Relaxed structures from a DFT study of these cases:
- tricarbonyl(cycloheptatriene)molybdenum adsorbed on a full inhibitor layer of butylphosphonic acid (bound by BuPO3H2 → PC4H10O3* + ½ H2; 5.9 per nm²) on bare Mo(110)
- the reaction Mo(cht)(CO)3 → Mo(cht)(CO)2* + CO* (Mo(cht)(CO)3 = tricarbonyl(cycloheptatriene)molybdenum) at a full inhibitor layer of butylphosphonic acid (bound by BuPO3H2 → PC4H10O3* + ½ H2; 5.9 per nm²) on bare Mo(110)
- the reaction [C4H10O3P]* + Mo(cht)(CO)3 → [C4H10O3P]Mo(cht)(CO)2* + CO (Mo(cht)(CO)3 = tricarbonyl(cycloheptatriene)molybdenum) at a full inhibitor layer of butylphosphonic acid (bound by BuPO3H2 → PC4H10O3* + ½ H2; 5.9 per nm²) on bare Mo(110)
- tricarbonyl(cycloheptatriene)molybdenum adsorbed on a full inhibitor layer of butylphosphonic acid (bound by BuPO3H2 → PC4H10O3* + ½ H2; 5.9 per nm²), less one molecule per cell, on bare Mo(110)
- the reaction [C4H10O3P]* + Mo(cht)(CO)3 → [C4H10O3P]Mo(cht)(CO)2* + CO (Mo(cht)(CO)3 = tricarbonyl(cycloheptatriene)molybdenum) at a full inhibitor layer of butylphosphonic acid (bound by BuPO3H2 → PC4H10O3* + ½ H2; 5.9 per nm²), less one molecule per cell, on bare Mo(110)
- the reaction Mo(cht)(CO)3 → Mo(cht)(CO)2* + CO* (Mo(cht)(CO)3 = tricarbonyl(cycloheptatriene)molybdenum) at a full inhibitor layer of butylphosphonic acid (bound by BuPO3H2 → PC4H10O3* + ½ H2; 5.9 per nm²), less one molecule per cell, on bare Mo(110)

They can include metastable forms and reference structures, such as a clean host or a free molecule. Learned potentials proposed many of the starting structures, and made any amorphous part.

A slab (C46H98Mo89O30P9), relaxed in r2SCAN+rVV10 with the first 44 atoms held:
272
Lattice="12.9631 0 0 -6.1003 11.8623 0 0 0 35" pbc="T T F"
Mo 6.482 0 6
Mo 9.15 0.539 6
Mo 11.819 1.078 6
Mo 1.525 1.618 6
Mo 4.194 2.157 6
Mo 6.863 2.696 6
Mo 9.532 3.235 6
Mo -0.762 3.774 6
Mo 1.906 4.314 6
Mo 4.575 4.853 6
Mo 7.244 5.392 6
Mo -3.05 5.931 6
Mo -0.381 6.47 6
Mo 2.288 7.01 6
Mo 4.957 7.549 6
Mo 7.625 8.088 6
Mo -2.669 8.627 6
Mo 0 9.166 6
Mo 2.669 9.706 6
Mo 5.338 10.245 6
Mo -4.957 10.784 6
Mo -2.288 11.323 6
Mo 0 0 8.223
Mo 2.669 0.539 8.223
Mo 5.338 1.078 8.223
Mo 8.007 1.618 8.223
Mo 10.676 2.157 8.223
Mo 0.381 2.696 8.223
Mo 3.05 3.235 8.223
Mo 5.719 3.774 8.223
Mo 8.388 4.314 8.223
Mo -1.906 4.853 8.223
Mo 0.763 5.392 8.223
Mo 3.431 5.931 8.223
Mo 6.1 6.47 8.223
Mo 8.769 7.01 8.223
Mo -1.525 7.549 8.223
Mo 1.144 8.088 8.223
Mo 3.813 8.627 8.223
Mo 6.482 9.166 8.223
Mo -3.813 9.706 8.223
Mo -1.144 10.245 8.223
Mo 1.525 10.784 8.223
Mo 4.194 11.323 8.223
Mo 6.495 0.003 10.443
Mo 11.815 1.086 10.439
Mo -0.396 6.469 10.445
Mo 2.287 6.991 10.437
Mo -2.675 8.619 10.445
Mo 2.673 9.711 10.443
Mo -2.29 11.343 10.422
Mo 9.144 0.532 10.48
Mo 1.537 1.63 10.462
Mo 4.206 2.168 10.475
Mo 6.866 2.699 10.457
Mo 9.53 3.237 10.451
Mo -0.764 3.774 10.458
Mo 1.9 4.306 10.475
Mo 4.566 4.847 10.465
Mo 7.244 5.388 10.451
Mo -3.046 5.934 10.479
Mo 4.968 7.553 10.465
Mo 7.624 8.095 10.453
Mo 0.001 9.16 10.453
Mo 5.338 10.243 10.451
Mo -4.967 10.778 10.461
Mo 1.137 8.071 12.526
Mo -1.128 10.257 12.491
Mo 2.661 0.578 12.588
Mo 5.357 1.067 12.612
Mo 8.038 1.556 12.586
Mo 10.68 2.187 12.618
Mo 0.366 2.665 12.631
Mo 5.753 3.789 12.625
Mo -1.943 4.918 12.592
Mo 0.73 5.395 12.602
Mo 3.453 5.88 12.61
Mo 6.066 6.51 12.581
Mo 8.755 7.029 12.587
Mo 3.821 8.624 12.559
Mo -3.814 9.728 12.578
Mo 4.197 11.317 12.606
Mo -6.065 11.841 12.553
Mo 3.051 3.235 12.686
Mo 8.396 4.267 12.654
Mo -1.513 7.569 12.74
Mo 6.481 9.168 12.738
Mo 1.516 10.737 12.726
O -1.201 9.118 14.378
O 7.845 0.198 14.491
O 2.877 1.6 14.547
O 1.27 9.223 14.489
O 6.802 10.63 14.455
O 3.206 4.887 14.601
O -1.841 6.332 14.615
O 6.184 7.849 14.585
O 10.783 2.507 14.745
O 3.716 8.187 14.716
O 5.283 1.013 14.812
O 0.312 2.354 14.833
O 5.854 3.944 14.769
O 8.364 3.925 14.796
O 0.734 5.31 14.76
O 8.683 6.862 14.758
O -3.731 10.151 14.785
O 4.142 11.49 14.842
P -0.015 9.372 15.326
H 1.018 1.012 15.405
H 2.75 7.415 15.415
H -0.286 11.597 15.363
P 8.962 0.11 15.542
H -0.359 4.761 15.525
P 2.062 5.329 15.523
H 7.59 6.273 15.512
P -2.971 6.788 15.546
P 5.023 8.221 15.517
H -2.997 8.955 15.54
H 4.854 10.399 15.537
P -5.007 10.653 15.471
P 4.026 1.486 15.558
H 9.612 2.135 15.558
P -0.947 2.697 15.627
H 4.774 3.475 15.592
P 7.112 4.184 15.614
O 1.177 0.241 16.027
O -0.132 10.778 15.955
O -0.911 4.157 16.144
O 7.078 5.647 16.137
O 2.293 6.761 16.064
O 5.161 9.633 16.143
O 9.095 1.519 16.181
O 4.243 2.867 16.226
O -2.75 8.204 16.16
H -0.346 7.369 16.571
H 4.68 6.21 16.747
H 1.628 3.387 16.827
H 9.601 4.813 16.822
C 0.022 8.367 16.82
H 7.5 8.726 16.796
H 2.244 10.001 16.772
H -2.628 11.343 16.776
H 11.557 0.758 16.932
H 6.698 2.239 16.918
C 3.838 0.472 17.036
C 4.988 7.223 17.007
C 7.841 9.737 17.022
C 2.639 10.982 17.031
C 7.047 3.248 17.149
C 1.984 4.394 17.053
C 9.945 5.819 17.06
H 1.077 8.225 17.051
C 11.928 1.76 17.16
H 4.88 0.325 17.339
H -1.969 5.701 17.339
H 6.028 7.135 17.324
H -4.072 9.616 17.307
H 3.673 10.8 17.34
H 3.024 4.275 17.36
H 0.003 1.628 17.476
H 8.085 3.134 17.471
H -1.716 9.214 17.819
H 0.155 5.189 17.917
H 3.134 7.969 17.866
H 2.043 1.229 17.989
H 10.112 2.591 18.008
H 5.212 4.075 17.969
H 8.136 6.592 17.973
C -0.681 8.962 18.046
H 6.058 10.525 17.978
H 0.848 11.754 17.978
C 3.098 1.079 18.224
C 1.2 5.04 18.196
C 9.184 6.438 18.233
C 4.169 7.79 18.164
C 7.107 10.346 18.213
C 1.909 11.622 18.21
C 11.146 2.404 18.304
C 6.239 3.875 18.284
H -0.191 9.897 18.324
H 8.416 0.759 18.392
H 3.515 2.066 18.448
H 1.614 6.029 18.407
H -1.378 3.377 18.543
H -3.363 7.423 18.46
H 4.579 8.758 18.466
H -5.417 11.318 18.456
H 6.675 4.842 18.553
H -1.101 7.049 18.932
H 3.808 5.859 19.027
H 5.771 2 19.224
H 0.885 3.175 19.22
H 8.893 4.553 19.232
C -0.644 8 19.226
H 6.821 8.435 19.153
H -3.272 11.053 19.222
H 10.73 0.537 19.284
C 4.189 6.835 19.349
H 1.714 9.76 19.28
C 7.204 9.425 19.425
C 3.23 0.184 19.451
C 11.161 1.513 19.54
C 6.221 2.96 19.503
C 1.268 4.176 19.451
C 9.27 5.553 19.472
H 0.397 7.761 19.469
C 2.065 10.779 19.473
H 4.293 0.028 19.668
H 2.32 4.031 19.729
H -2.64 5.415 19.747
H 5.229 6.659 19.655
H -4.704 9.271 19.682
H 3.131 10.683 19.714
H 12.201 1.312 19.826
H 7.252 2.73 19.796
H 2.349 7.558 20.235
H -2.385 8.793 20.243
H 9.371 2.323 20.449
H 4.438 3.783 20.427
H -0.551 4.906 20.376
H 7.451 6.273 20.4
H 5.389 10.107 20.394
H 0.27 11.511 20.44
H 1.471 0.921 20.483
C 3.38 7.348 20.526
C -1.341 8.548 20.462
C 0.502 4.761 20.629
C 6.444 9.954 20.629
C 2.534 0.758 20.677
C 10.411 2.115 20.719
C 5.476 3.556 20.689
C 8.503 6.121 20.658
C 1.329 11.366 20.668
H -0.856 9.459 20.816
H 7.845 0.475 20.946
H 0.902 5.733 20.926
H 3.799 8.274 20.925
H 2.966 1.723 20.955
H 10.862 3.06 21.031
H 5.945 4.488 21.015
H 8.909 7.089 20.964
H 6.842 10.913 20.967
H 3.346 6.625 21.343
H -1.324 7.827 21.282
H 2.62 0.09 21.536
H 5.466 2.871 21.54
H 0.545 4.101 21.499
H 8.544 5.452 21.521
H 6.49 9.26 21.472
H 1.401 10.713 21.54
H 10.404 1.438 21.574
H 6.199 7.12 22.521
O 4.007 10.731 22.626
H 4.535 5.518 22.923
O 1.18 7.885 23.103
C 4.038 9.793 23.306
C 5.836 7.065 23.542
C 2.201 7.973 23.643
C 4.836 6.107 23.781
H 6.889 8.866 23.971
C 6.329 8.064 24.441
Mo 3.971 8.207 24.462
H 3.177 5.307 24.85
C 4.075 5.902 24.976
C 6.051 8.188 25.789
C 3.159 9.332 25.868
C 4.277 6.497 26.206
H 6.396 9.093 26.273
H 6.36 6.266 26.724
C 5.598 7.056 26.677
O 2.711 9.963 26.724
H 3.508 6.34 26.953
H 5.473 7.437 27.69

A slab (C46H98Mo89O30P9), relaxed in r2SCAN+rVV10 with the first 44 atoms held:
272
Lattice="12.9631 0 0 -6.1003 11.8623 0 0 0 35" pbc="T T F"
Mo 6.482 0 6
Mo 9.15 0.539 6
Mo 11.819 1.078 6
Mo 1.525 1.618 6
Mo 4.194 2.157 6
Mo 6.863 2.696 6
Mo 9.532 3.235 6
Mo -0.762 3.774 6
Mo 1.906 4.314 6
Mo 4.575 4.853 6
Mo 7.244 5.392 6
Mo -3.05 5.931 6
Mo -0.381 6.47 6
Mo 2.288 7.01 6
Mo 4.957 7.549 6
Mo 7.625 8.088 6
Mo -2.669 8.627 6
Mo 0 9.166 6
Mo 2.669 9.706 6
Mo 5.338 10.245 6
Mo -4.957 10.784 6
Mo -2.288 11.323 6
Mo 0 0 8.223
Mo 2.669 0.539 8.223
Mo 5.338 1.078 8.223
Mo 8.007 1.618 8.223
Mo 10.676 2.157 8.223
Mo 0.381 2.696 8.223
Mo 3.05 3.235 8.223
Mo 5.719 3.774 8.223
Mo 8.388 4.314 8.223
Mo -1.906 4.853 8.223
Mo 0.763 5.392 8.223
Mo 3.431 5.931 8.223
Mo 6.1 6.47 8.223
Mo 8.769 7.01 8.223
Mo -1.525 7.549 8.223
Mo 1.144 8.088 8.223
Mo 3.813 8.627 8.223
Mo 6.482 9.166 8.223
Mo -3.813 9.706 8.223
Mo -1.144 10.245 8.223
Mo 1.525 10.784 8.223
Mo 4.194 11.323 8.223
Mo 4.56 4.852 10.444
Mo 7.244 5.375 10.436
Mo 2.281 7.002 10.446
Mo 7.632 8.095 10.443
Mo 2.666 9.726 10.422
Mo 5.351 10.249 10.441
Mo -2.291 11.332 10.439
Mo 6.493 0.013 10.462
Mo 9.162 0.55 10.475
Mo 11.823 1.082 10.456
Mo 1.524 1.621 10.45
Mo 4.193 2.157 10.457
Mo 6.856 2.69 10.475
Mo 9.523 3.23 10.466
Mo -0.763 3.772 10.451
Mo 1.91 4.317 10.478
Mo -3.038 5.937 10.466
Mo -0.383 6.479 10.455
Mo 4.959 7.543 10.452
Mo -2.668 8.626 10.452
Mo -0.01 9.16 10.462
Mo -4.961 10.778 10.478
Mo 6.096 6.454 12.524
Mo 3.827 8.641 12.487
Mo 2.673 0.572 12.618
Mo 5.324 1.05 12.631
Mo 10.71 2.171 12.625
Mo 3.013 3.304 12.594
Mo 5.685 3.78 12.601
Mo 8.41 4.265 12.606
Mo -1.942 4.896 12.584
Mo 0.746 5.413 12.588
Mo 8.779 7.007 12.564
Mo 1.143 8.112 12.582
Mo -3.808 9.703 12.604
Mo -1.108 10.225 12.554
Mo 1.519 10.824 12.589
Mo 4.213 11.313 12.611
Mo -6.067 11.804 12.582
Mo 8.007 1.619 12.687
Mo 0.388 2.652 12.653
Mo 3.443 5.953 12.739
Mo -1.526 7.552 12.744
Mo 6.474 9.123 12.721
O 3.758 7.504 14.372
O 6.232 7.62 14.473
O -1.2 9.015 14.459
O 6.705 10.453 14.481
O 8.164 3.27 14.594
O 3.11 4.717 14.614
O -1.827 6.241 14.602
O 1.737 11.842 14.55
O 2.781 0.916 14.745
O 8.673 6.597 14.732
O 5.273 0.752 14.832
O 0.359 2.334 14.796
O 10.812 2.336 14.766
O 5.696 3.713 14.762
O 0.673 5.262 14.758
O 1.227 8.535 14.793
O -3.856 9.888 14.835
O 4.145 11.266 14.813
P 4.949 7.767 15.312
H 7.722 5.808 15.415
H 4.67 9.994 15.356
H -0.116 11.26 15.405
H 4.606 3.162 15.529
P 7.026 3.72 15.521
H -0.432 4.677 15.513
P 1.981 5.177 15.546
P -2.984 6.621 15.536
H 1.961 7.344 15.548
H -3.137 8.796 15.543
P -0.049 9.04 15.48
P -5.139 10.369 15.529
H 1.612 0.534 15.551
P 4.016 1.098 15.626
H 9.733 1.864 15.587
P -0.896 2.586 15.613
P 2.887 11.736 15.561
O 4.829 9.17 15.943
O 0.033 10.493 16.031
O -0.943 4.049 16.135
O 7.27 5.147 16.065
O 9.201 1.258 16.222
O 4.058 2.556 16.15
O 2.212 6.59 16.164
O -2.838 8.035 16.156
O -5.009 11.778 16.17
H 4.619 5.763 16.548
H 7.212 8.392 16.748
H 6.584 1.78 16.83
H 1.585 3.199 16.812
H 9.635 4.615 16.786
C 4.996 6.757 16.798
H -0.507 7.121 16.823
H 2.333 9.736 16.788
H 11.666 0.637 16.909
H -2.55 11.02 16.928
C 9.94 5.631 17.038
H 6.051 6.609 17.026
C -0.163 8.134 17.039
C 7.602 9.375 17.012
C 2.702 10.727 17.044
C 12.008 1.646 17.145
C 6.947 2.786 17.051
C 1.929 4.204 17.056
C 3.922 0.159 17.157
H 2.977 4.084 17.335
H 0.888 8.012 17.322
H -4.326 9.196 17.321
H 3.744 10.579 17.346
H 7.987 2.66 17.357
H -1.982 5.548 17.352
H 4.959 0.024 17.476
H 0.083 1.537 17.466
H 3.271 7.643 17.781
H 5.132 3.616 17.913
H 8.082 6.356 17.907
H 2.105 0.994 17.999
H 10.168 2.458 17.969
H 0.115 4.958 17.978
C 4.295 7.358 18.019
H -1.941 8.942 17.988
H 5.807 10.123 17.971
H 0.91 11.502 17.984
C 6.172 3.441 18.194
C 1.167 4.818 18.232
C 9.124 6.203 18.197
C -0.894 8.756 18.227
C 6.871 10.007 18.192
C 1.962 11.342 18.229
C 3.139 0.806 18.298
C 11.195 2.261 18.285
H 4.805 8.275 18.317
H 6.608 4.42 18.412
H 7.264 11.011 18.371
H 8.487 0.462 18.455
H 3.578 1.779 18.537
H 1.571 5.809 18.453
H -3.443 7.184 18.473
H -0.447 9.726 18.461
H -1.337 3.226 18.565
H 3.823 5.44 18.856
H 8.792 4.29 19.121
H 10.757 0.364 19.196
H 5.79 1.588 19.218
H 0.904 2.933 19.236
C 4.278 6.38 19.183
H -1.199 6.857 19.189
H 1.684 9.45 19.216
H 6.72 8.141 19.262
H -3.393 10.809 19.28
C 6.218 2.571 19.446
C 9.181 5.274 19.405
C -0.806 7.846 19.45
C 11.177 1.332 19.494
C 1.273 3.937 19.472
H 5.307 6.126 19.466
C 7.055 9.167 19.452
C 2.068 10.447 19.46
C -2.948 11.778 19.534
H 7.264 2.38 19.714
H 2.332 3.809 19.731
H 10.229 5.109 19.683
H 0.245 7.685 19.716
H 8.127 9.088 19.674
H 3.126 10.304 19.715
H 12.209 1.125 19.801
H -1.909 11.563 19.812
H 2.518 7.246 20.104
H 9.359 2.099 20.386
H 4.444 3.387 20.392
H -0.545 4.624 20.431
H 7.362 5.976 20.351
C 3.525 6.925 20.384
H -2.607 8.569 20.416
H 5.246 9.825 20.447
H 0.278 11.204 20.414
H 1.377 0.739 20.467
C 5.492 3.187 20.633
C 8.413 5.808 20.605
C 6.316 9.743 20.647
C 2.42 0.528 20.718
C 10.394 1.893 20.672
C 0.516 4.5 20.666
C -1.553 8.394 20.656
C 1.326 11.01 20.662
H 4.03 7.789 20.822
H 5.95 4.137 20.919
H 8.825 6.762 20.943
H 6.675 10.744 20.894
H 7.87 0.091 20.99
H 2.881 1.472 21.019
H 10.83 2.832 21.022
H 0.9 5.479 20.959
H -1.127 9.344 20.984
H 3.415 6.175 21.169
H 8.448 5.111 21.445
H 10.376 1.192 21.507
H 5.517 2.526 21.503
H 0.586 3.838 21.532
H -1.504 7.704 21.5
H 6.432 9.12 21.538
H 1.35 10.32 21.507
H -3.674 11.722 21.582
H 6.291 7.024 22.63
O 1.175 7.588 22.735
O 3.953 10.566 22.674
H 4.674 5.337 22.795
C 3.937 9.589 23.297
C 2.147 7.684 23.36
C 5.822 6.917 23.602
C 4.85 5.907 23.7
H 6.733 8.746 24.204
Mo 3.815 7.942 24.36
H 3.125 4.993 24.551
C 6.166 7.902 24.583
C 3.974 5.623 24.795
C 2.809 8.965 25.717
C 5.741 7.959 25.897
C 4.016 6.177 26.061
H 5.99 8.858 26.449
O 2.246 9.538 26.546
H 3.181 5.956 26.715
C 5.253 6.772 26.689
H 6.042 6.015 26.787
H 5.005 7.104 27.697

A slab (C42H88Mo89O27P8), relaxed in r2SCAN+rVV10 with the first 44 atoms held:
254
Lattice="12.9631 0 0 -6.1003 11.8623 0 0 0 35" pbc="T T F"
Mo 6.482 0 6
Mo 9.15 0.539 6
Mo 11.819 1.078 6
Mo 1.525 1.618 6
Mo 4.194 2.157 6
Mo 6.863 2.696 6
Mo 9.532 3.235 6
Mo -0.762 3.774 6
Mo 1.906 4.314 6
Mo 4.575 4.853 6
Mo 7.244 5.392 6
Mo -3.05 5.931 6
Mo -0.381 6.47 6
Mo 2.288 7.01 6
Mo 4.957 7.549 6
Mo 7.625 8.088 6
Mo -2.669 8.627 6
Mo 0 9.166 6
Mo 2.669 9.706 6
Mo 5.338 10.245 6
Mo -4.957 10.784 6
Mo -2.288 11.323 6
Mo 0 0 8.223
Mo 2.669 0.539 8.223
Mo 5.338 1.078 8.223
Mo 8.007 1.618 8.223
Mo 10.676 2.157 8.223
Mo 0.381 2.696 8.223
Mo 3.05 3.235 8.223
Mo 5.719 3.774 8.223
Mo 8.388 4.314 8.223
Mo -1.906 4.853 8.223
Mo 0.763 5.392 8.223
Mo 3.431 5.931 8.223
Mo 6.1 6.47 8.223
Mo 8.769 7.01 8.223
Mo -1.525 7.549 8.223
Mo 1.144 8.088 8.223
Mo 3.813 8.627 8.223
Mo 6.482 9.166 8.223
Mo -3.813 9.706 8.223
Mo -1.144 10.245 8.223
Mo 1.525 10.784 8.223
Mo 4.194 11.323 8.223
Mo 4.568 4.865 10.421
Mo 7.242 5.377 10.437
Mo 2.287 7.011 10.438
Mo 4.951 7.55 10.447
Mo 7.632 8.091 10.431
Mo -2.666 8.62 10.443
Mo 5.348 10.246 10.442
Mo -2.285 11.327 10.443
Mo 6.491 0.009 10.49
Mo 9.155 0.531 10.502
Mo 11.815 1.08 10.467
Mo 1.526 1.613 10.451
Mo 4.199 2.151 10.451
Mo 6.88 2.7 10.485
Mo 9.525 3.228 10.485
Mo -0.759 3.767 10.45
Mo 1.897 4.316 10.465
Mo 9.917 5.913 10.461
Mo -0.391 6.474 10.453
Mo -0.002 9.165 10.477
Mo 2.668 9.722 10.468
Mo -4.956 10.794 10.456
Mo 5.722 3.824 12.514
Mo 8.787 6.979 12.488
Mo 2.726 0.6 12.589
Mo 5.26 1.12 12.641
Mo 0.424 2.66 12.629
Mo 2.997 3.305 12.57
Mo -1.903 4.877 12.584
Mo 0.732 5.436 12.616
Mo 3.48 5.916 12.591
Mo 6.023 6.457 12.574
Mo 1.148 8.092 12.569
Mo 3.805 8.615 12.599
Mo 6.561 9.104 12.558
Mo -3.869 9.708 12.611
Mo -1.143 10.281 12.553
Mo 4.265 11.286 12.639
Mo 6.872 11.795 12.639
Mo 8.068 1.575 12.671
Mo 10.741 2.192 12.673
Mo 8.367 4.31 12.736
Mo -1.586 7.55 12.738
Mo 1.462 10.794 12.753
O 5.513 2.603 14.398
O 6.408 7.817 14.397
O -1.371 8.964 14.406
O 3.283 4.858 14.537
O 8.471 5.865 14.469
O 7.896 0.064 14.625
O 8.026 2.953 14.557
O -1.992 6.106 14.597
O 1.13 9.142 14.575
O 0.58 2.438 14.826
O 0.836 5.428 14.841
O 3.999 8.444 14.828
O -3.848 9.945 14.795
O 4.236 11.331 14.752
O 2.491 0.635 14.903
H 1.85 1.418 14.942
O 11 2.403 14.865
O -5.885 11.509 14.947
H -0.474 11.34 15.171
P 6.683 3.034 15.298
H 7.002 5.155 15.262
P -0.191 9.256 15.34
P 9.663 6.224 15.39
H 3.019 7.488 15.428
H -3.588 8.445 15.434
P -4.458 11.204 15.379
P 2.218 5.397 15.502
P 5.388 8.284 15.453
H 6.08 10.383 15.535
H -0.187 4.722 15.641
P 3.011 11.723 15.556
H 9.901 1.813 15.748
P -0.683 2.632 15.672
O 6.486 4.515 15.809
O -0.427 10.708 15.932
O 2.555 6.82 16.038
O -3.516 7.641 16.019
O 5.874 9.602 16.125
O 9.365 1.193 16.341
O -0.676 4.074 16.263
H -0.482 7.21 16.392
H 6.681 1.035 16.503
H 9.501 4.155 16.481
H 5.021 6.207 16.531
H 2.418 9.626 16.497
H 11.965 0.605 16.83
C 6.589 2.08 16.797
H 1.88 3.444 16.828
C 9.668 5.176 16.844
C 5.424 7.17 16.846
C -0.201 8.198 16.78
H 4.433 2.222 16.875
C 2.794 10.562 16.909
C 2.258 4.45 17.03
H 6.492 7.019 17.037
C -0.668 1.599 17.138
H 0.836 8.1 17.108
C -4.12 11.196 17.148
H -2.268 5.186 17.21
H 3.83 10.365 17.208
H -3.063 10.902 17.193
H 3.324 4.345 17.26
H 0.38 1.511 17.44
H 7.458 2.315 17.414
H 1.956 0.376 17.476
C 5.285 2.304 17.559
H -2.133 8.734 17.604
H 7.676 5.388 17.681
H 8.073 9.281 17.791
H 0.476 5.256 17.944
H 3.682 7.878 17.91
C -1.102 8.617 17.945
H 0.943 11.153 17.855
H 10.487 2.421 17.998
H 5.27 3.321 17.969
C 8.714 5.525 17.989
H 6.947 10.605 17.985
C 4.737 7.677 18.113
C -4.962 10.336 18.082
C 1.995 11.034 18.121
C 1.524 5.101 18.207
H 5.026 0.292 18.252
C 11.476 2.103 18.326
H 8.835 6.579 18.264
H -0.776 9.588 18.331
H 8.452 0.158 18.437
H 1.954 6.091 18.393
H 5.19 8.625 18.422
H -1.341 6.603 18.645
C 5.123 1.294 18.688
H -1.002 2.981 18.764
H 10.838 0.143 18.909
H 8.912 3.591 18.899
H 4.443 5.705 18.92
H 3.015 1.701 18.963
H 1.774 9.07 18.978
C -1.044 7.574 19.057
C 8.997 4.641 19.201
C 4.852 6.669 19.25
H 6.036 1.277 19.296
H 1.274 3.244 19.269
C 2.111 10.065 19.292
C 11.327 1.008 19.376
H -0.005 7.454 19.381
C 1.603 4.268 19.482
H 10.042 4.776 19.507
H 5.912 6.493 19.46
C -4.541 10.516 19.535
C 3.926 1.616 19.561
H 3.167 9.949 19.565
H 12.319 0.673 19.691
H -3.493 10.218 19.654
H 2.648 4.192 19.799
H -4.588 11.578 19.794
H -2.971 7.975 19.971
H 4.068 2.567 20.074
H 7.037 4.662 20.133
H 3.747 0.858 20.323
H 9.514 1.738 20.32
H -0.288 4.887 20.35
H 3.079 7.291 20.329
C -1.918 7.902 20.257
H 7.574 8.654 20.274
H 0.253 10.638 20.255
C 8.074 4.9 20.381
H 6.489 10.041 20.379
C 4.143 7.121 20.518
C 7.531 9.727 20.484
C 1.312 10.519 20.505
C 10.534 1.456 20.595
C 0.771 4.836 20.622
H 8.108 5.949 20.69
H -1.626 8.855 20.707
H 1.096 5.846 20.884
H 4.564 8.061 20.886
H 1.674 11.485 20.867
H -1.835 7.133 21.028
H 11.005 2.322 21.069
H 8.356 4.292 21.243
H 10.474 0.663 21.344
H 4.227 6.376 21.31
H 1.381 9.806 21.329
H 0.857 4.217 21.517
H 7.814 9.881 21.527
H -1.965 11.042 21.52
O 0.804 1.277 21.688
H 5.808 0.648 22.348
O 4.145 3.886 22.328
C 1.682 1.265 22.444
C -1.892 11.15 22.596
C 3.805 2.895 22.825
H -3.26 9.535 22.798
C 5.17 0.155 23.075
C -2.609 10.127 23.441
Mo 3.185 1.267 23.713
H -1.893 9.43 23.896
C 5.334 0.593 24.428
C -3.439 10.805 24.5
H 6.175 1.249 24.617
H -4.471 10.495 24.609
C 2.144 2.506 24.828
C 4.456 0.397 25.511
O 1.543 3.266 25.459
C -2.908 11.583 25.509
H 4.71 0.922 26.423
H -3.545 11.805 26.359
